Relaxed structures: Im-3m Li(100) on I4/mcm Ni2B(110)

6 cells of Li(100) on 5 of Ni2B(110), with [010] along [1-10]; the film is strained by +0.6% and +0.2% in the plane and −0.5% along its normal. The learned potential PET-MAD placed the film on the substrate, for up to three pairs of terminations. DFT then relaxed up to 6 Å on each side of the interface, with the rest of the substrate held and the rest of the film rigid, and the same atoms of each slab alone.

The interface (B40Li42Ni80), relaxed in r2SCAN+rVV10:
162
Lattice="-5.9624 3.593 0 -8.394 -7.1859 0 0 0 38.4" pbc="T T F"
Ni -11.859 -5.095 7.246
Ni -7.795 -5.095 7.246
Ni -9.806 -3.885 7.246
Ni -5.743 -3.885 7.246
Ni -9.694 -1.502 7.246
Ni -5.63 -1.502 7.246
Ni -7.641 -0.292 7.246
Ni -3.577 -0.292 7.246
Ni -7.529 2.091 7.246
Ni -5.476 3.301 7.246
Ni -9.882 -6.287 8.183
Ni -11.781 -2.694 8.183
Ni -7.717 -2.694 8.183
Ni -3.653 -2.694 8.183
Ni -5.552 0.899 8.183
B -7.853 -6.285 8.845
B -10.834 -4.49 8.846
B -6.77 -4.49 8.846
B -9.752 -2.692 8.845
B -5.688 -2.692 8.845
B -8.669 -0.897 8.846
B -4.605 -0.897 8.846
B -7.587 0.9 8.845
B -3.523 0.901 8.845
B -6.504 2.696 8.846
Ni -12.866 -4.489 9.45
Ni -8.802 -4.489 9.45
Ni -10.701 -0.896 9.45
Ni -6.637 -0.896 9.45
Ni -2.573 -0.896 9.45
Ni -8.881 -6.89 10.582
Ni -10.888 -5.682 10.58
Ni -6.824 -5.682 10.58
Ni -10.779 -3.297 10.582
Ni -6.716 -3.297 10.582
Ni -8.723 -2.089 10.58
Ni -4.659 -2.089 10.58
Ni -8.614 0.296 10.582
Ni -4.551 0.296 10.582
Ni -6.558 1.504 10.58
Ni -8.802 -4.491 11.756
Ni -10.701 -0.898 11.756
Ni -6.637 -0.898 11.756
Ni -2.573 -0.898 11.756
Ni -4.472 2.695 11.756
B -7.853 -6.288 12.324
B -10.834 -4.491 12.324
B -6.77 -4.491 12.324
B -9.751 -2.695 12.324
B -5.688 -2.695 12.324
B -8.669 -0.898 12.324
B -4.605 -0.898 12.324
B -7.586 0.898 12.324
B -3.523 0.898 12.324
B -6.504 2.695 12.324
Ni -11.783 -2.695 12.893
Ni -7.72 -2.695 12.893
Ni -3.656 -2.695 12.893
Ni -5.554 0.898 12.893
Ni -1.491 0.898 12.893
Ni -7.798 -5.096 14.065
Ni -9.806 -3.886 14.065
Ni -5.742 -3.886 14.065
Ni -9.697 -1.503 14.065
Ni -5.633 -1.503 14.065
Ni -7.641 -0.293 14.065
Ni -3.577 -0.293 14.065
Ni -7.532 2.09 14.065
Ni -3.468 2.09 14.065
Ni -5.476 3.3 14.065
Ni -11.783 -2.69 15.241
Ni -7.713 -2.693 15.233
Ni -3.654 -2.702 15.233
Ni -5.558 0.895 15.241
Ni -1.493 0.899 15.224
B -7.856 -6.293 15.795
B -10.844 -4.502 15.803
B -6.76 -4.476 15.813
B -9.744 -2.687 15.795
B -5.691 -2.705 15.812
B -8.661 -0.891 15.813
B -4.609 -0.908 15.796
B -7.596 0.881 15.813
B -3.517 0.912 15.804
B -6.501 2.7 15.795
Ni -8.803 -4.491 16.359
Ni -10.693 -0.899 16.395
Ni -6.634 -0.905 16.394
Ni -2.573 -0.899 16.359
Ni -4.476 2.697 16.385
Ni -6.833 -5.691 17.54
Ni -10.782 -3.289 17.53
Ni -8.704 -2.103 17.528
Ni -4.639 -2.1 17.527
Ni -4.561 0.291 17.531
Ni -0.493 0.295 17.512
Ni -6.555 1.513 17.54
Ni -10.921 -5.662 17.552
Ni -6.682 -3.309 17.588
Ni -8.592 0.266 17.589
Ni -8.785 -4.462 18.697
Ni -2.592 -0.927 18.695
Ni -10.75 -0.921 18.774
Ni -6.639 -0.845 18.775
Ni -4.446 2.679 18.778
B -9.746 -2.713 19.249
B -4.587 -0.896 19.245
B -7.86 -6.281 19.275
B -6.852 -4.591 19.296
B -10.742 -4.378 19.292
B -5.621 -2.576 19.298
B -8.745 -1.016 19.298
B -3.578 0.765 19.296
B -7.537 1.018 19.3
B -6.513 2.697 19.271
Ni -1.517 0.913 19.703
Ni -3.621 -2.766 19.841
Ni -7.641 -2.693 19.842
Ni -11.808 -2.716 19.898
Ni -5.547 0.929 19.899
Li -5.812 -3.973 21.131
Li -7.6 -0.19 21.133
Li -11.671 -5.207 21.155
Li -8.644 -4.649 21.222
Li -9.653 -1.868 21.243
Li -5.296 -1.375 21.239
Li -2.363 -0.965 21.221
Li -5.605 3.373 21.19
Li -11.825 -2.856 22.581
Li -5.421 1.002 22.582
Li -3.833 -3.28 22.842
Li -7.281 -2.274 22.841
Li -2.625 1.582 24.051
Li -5.834 3.51 24.244
Li -6.358 -4.351 24.428
Li -9.521 -2.526 24.398
Li -4.642 -1.191 24.401
Li -7.514 0.459 24.424
Li -8.789 -4.911 26.092
Li -11.771 -3.114 26.092
Li -6.985 -1.917 26.092
Li -2.2 -0.719 26.092
Li -9.966 -0.12 26.092
Li -5.181 1.077 26.092
Li -6.398 -4.31 27.768
Li -9.379 -2.514 27.768
Li -4.594 -1.316 27.768
Li -7.575 0.48 27.768
Li -2.79 1.678 27.768
Li -5.771 3.474 27.768
Li -8.79 -4.905 29.43
Li -11.771 -3.108 29.43
Li -6.986 -1.911 29.43
Li -2.201 -0.713 29.43
Li -9.967 -0.114 29.43
Li -5.182 1.083 29.43
Li -6.4 -4.305 31.27
Li -9.381 -2.509 31.27
Li -4.596 -1.311 31.27
Li -7.577 0.485 31.27
Li -2.791 1.683 31.27
Li -5.772 3.479 31.27

The strained slab of Im-3m Li(100) alone (Li42), relaxed in r2SCAN+rVV10:
42
Lattice="-5.9624 3.593 0 -8.394 -7.1859 0 0 0 24" pbc="T T F"
Li -6.343 -4.342 6.821
Li -9.324 -2.546 6.821
Li -4.538 -1.348 6.821
Li -7.519 0.449 6.821
Li -2.734 1.646 6.821
Li -5.715 3.443 6.821
Li -8.733 -4.942 8.661
Li -11.714 -3.145 8.661
Li -6.929 -1.948 8.661
Li -2.144 -0.75 8.661
Li -9.91 -0.151 8.661
Li -5.125 1.046 8.661
Li -6.34 -4.346 10.325
Li -9.321 -2.55 10.325
Li -4.536 -1.352 10.325
Li -7.517 0.444 10.325
Li -2.732 1.642 10.325
Li -5.713 3.438 10.325
Li -8.732 -4.947 12.001
Li -11.713 -3.151 12.001
Li -6.928 -1.953 12.001
Li -2.142 -0.755 12.001
Li -9.909 -0.157 12.001
Li -5.123 1.041 12.001
Li -6.341 -4.347 13.677
Li -9.322 -2.55 13.677
Li -4.536 -1.353 13.677
Li -7.518 0.444 13.677
Li -2.732 1.642 13.677
Li -5.713 3.438 13.677
Li -8.733 -4.941 15.339
Li -11.714 -3.145 15.339
Li -6.929 -1.947 15.339
Li -2.143 -0.75 15.339
Li -9.91 -0.151 15.339
Li -5.124 1.047 15.339
Li -6.342 -4.342 17.179
Li -9.324 -2.545 17.179
Li -4.538 -1.348 17.179
Li -7.519 0.449 17.179
Li -2.734 1.647 17.179
Li -5.715 3.443 17.179

The interface (B40Li42Ni80), relaxed in r2SCAN+rVV10:
162
Lattice="-5.9624 3.593 0 -8.394 -7.1859 0 0 0 38.4" pbc="T T F"
Ni -8.804 -4.495 7.272
Ni -10.703 -0.902 7.272
Ni -6.639 -0.902 7.272
Ni -2.575 -0.902 7.272
Ni -4.474 2.691 7.272
B -7.848 -6.281 7.77
B -10.838 -4.502 7.769
B -6.775 -4.502 7.769
B -9.747 -2.688 7.77
B -5.683 -2.688 7.77
B -8.673 -0.909 7.769
B -4.609 -0.909 7.769
B -7.582 0.905 7.77
B -3.518 0.905 7.77
B -6.508 2.684 7.769
Ni -11.781 -2.7 8.257
Ni -7.718 -2.7 8.257
Ni -3.654 -2.7 8.257
Ni -5.553 0.893 8.257
Ni -1.489 0.893 8.257
Ni -7.799 -5.098 9.511
Ni -9.81 -3.887 9.503
Ni -5.746 -3.887 9.503
Ni -9.697 -1.505 9.511
Ni -5.634 -1.505 9.511
Ni -7.645 -0.294 9.503
Ni -3.581 -0.294 9.503
Ni -7.532 2.088 9.511
Ni -3.468 2.088 9.511
Ni -5.48 3.299 9.503
Ni -11.783 -2.695 10.648
Ni -7.719 -2.695 10.648
Ni -3.655 -2.695 10.648
Ni -5.554 0.898 10.648
Ni -1.49 0.898 10.648
B -7.855 -6.29 11.229
B -10.834 -4.491 11.229
B -6.77 -4.491 11.229
B -9.753 -2.697 11.229
B -5.689 -2.697 11.229
B -8.669 -0.898 11.229
B -4.605 -0.898 11.229
B -7.588 0.896 11.229
B -3.524 0.896 11.229
B -6.504 2.695 11.229
Ni -8.802 -4.491 11.792
Ni -10.701 -0.898 11.792
Ni -6.637 -0.898 11.792
Ni -2.573 -0.898 11.792
Ni -4.472 2.695 11.792
Ni -6.825 -5.683 12.964
Ni -10.779 -3.3 12.964
Ni -6.716 -3.3 12.964
Ni -8.723 -2.09 12.964
Ni -4.66 -2.09 12.964
Ni -8.614 0.293 12.964
Ni -4.551 0.293 12.964
Ni -0.487 0.293 12.964
Ni -6.558 1.503 12.964
Ni -2.494 1.503 12.964
Ni -8.802 -4.491 14.136
Ni -10.701 -0.898 14.136
Ni -6.637 -0.898 14.136
Ni -2.573 -0.898 14.136
Ni -4.472 2.695 14.136
B -7.853 -6.288 14.704
B -10.834 -4.491 14.704
B -6.77 -4.491 14.704
B -9.751 -2.695 14.704
B -5.688 -2.695 14.704
B -8.669 -0.898 14.704
B -4.605 -0.898 14.704
B -7.586 0.898 14.704
B -3.523 0.898 14.704
B -6.504 2.695 14.704
Ni -11.784 -2.694 15.261
Ni -7.718 -2.695 15.264
Ni -3.656 -2.695 15.261
Ni -5.555 0.898 15.26
Ni -1.491 0.898 15.26
Ni -13.873 -3.882 16.446
Ni -9.805 -3.889 16.445
Ni -5.743 -3.886 16.447
Ni -9.693 -1.506 16.449
Ni -7.638 -0.293 16.445
Ni -3.582 -0.292 16.446
Ni -7.534 2.089 16.443
Ni -3.468 2.091 16.443
Ni -7.795 -5.095 16.452
Ni -5.633 -1.507 16.452
Ni -9.884 -6.282 17.589
Ni -11.785 -2.694 17.59
Ni -7.714 -2.699 17.599
Ni -3.657 -2.694 17.59
Ni -5.56 0.895 17.589
B -7.853 -6.281 18.188
B -10.833 -4.494 18.188
B -6.766 -4.478 18.198
B -9.765 -2.714 18.17
B -5.698 -2.706 18.199
B -8.659 -0.878 18.169
B -4.612 -0.901 18.188
B -7.583 0.899 18.189
B -3.52 0.905 18.17
B -6.509 2.688 18.169
Ni -8.8 -4.492 18.822
Ni -10.7 -0.899 18.804
Ni -6.636 -0.9 18.822
Ni -2.576 -0.896 18.795
Ni -4.475 2.695 18.795
Ni -8.714 -2.095 19.806
Ni -4.544 0.311 19.838
Ni -0.5 0.279 19.838
Ni -6.82 -5.676 19.855
Ni -10.77 -3.299 19.859
Ni -6.709 -3.305 19.925
Ni -4.664 -2.098 19.854
Ni -8.611 0.283 19.858
Ni -6.559 1.528 19.862
Ni -2.516 1.491 19.861
Li -12.796 -4.305 21.096
Li -2.712 -1.055 21.097
Li -10.616 -0.944 21.132
Li -8.997 -4.832 21.154
Li -6.422 -0.569 21.154
Li -8.014 -2.518 22.026
Li -3.591 0.887 22.432
Li -6.529 2.813 22.43
Li -6.899 -5.186 22.521
Li -10.597 -3.357 22.542
Li -5.127 -2.252 22.526
Li -8.466 0.165 22.545
Li -5.946 0.296 24.248
Li -9.52 -5.624 24.262
Li -10.611 -0.942 24.431
Li -12.611 -3.935 24.471
Li -2.926 -1.368 24.47
Li -7.676 -2.705 24.573
Li -7.126 -5.077 26.063
Li -10.107 -3.28 26.063
Li -5.321 -2.082 26.063
Li -8.303 -0.286 26.063
Li -3.517 0.912 26.063
Li -6.498 2.708 26.063
Li -9.52 -5.674 27.738
Li -12.501 -3.877 27.738
Li -7.715 -2.68 27.738
Li -2.93 -1.482 27.738
Li -10.697 -0.883 27.738
Li -5.911 0.315 27.738
Li -7.127 -5.071 29.401
Li -10.108 -3.274 29.401
Li -5.322 -2.077 29.401
Li -8.303 -0.28 29.401
Li -3.518 0.917 29.401
Li -6.499 2.714 29.401
Li -9.522 -5.669 31.241
Li -12.503 -3.872 31.241
Li -7.717 -2.675 31.241
Li -2.932 -1.477 31.241
Li -10.698 -0.878 31.241
Li -5.913 0.319 31.241
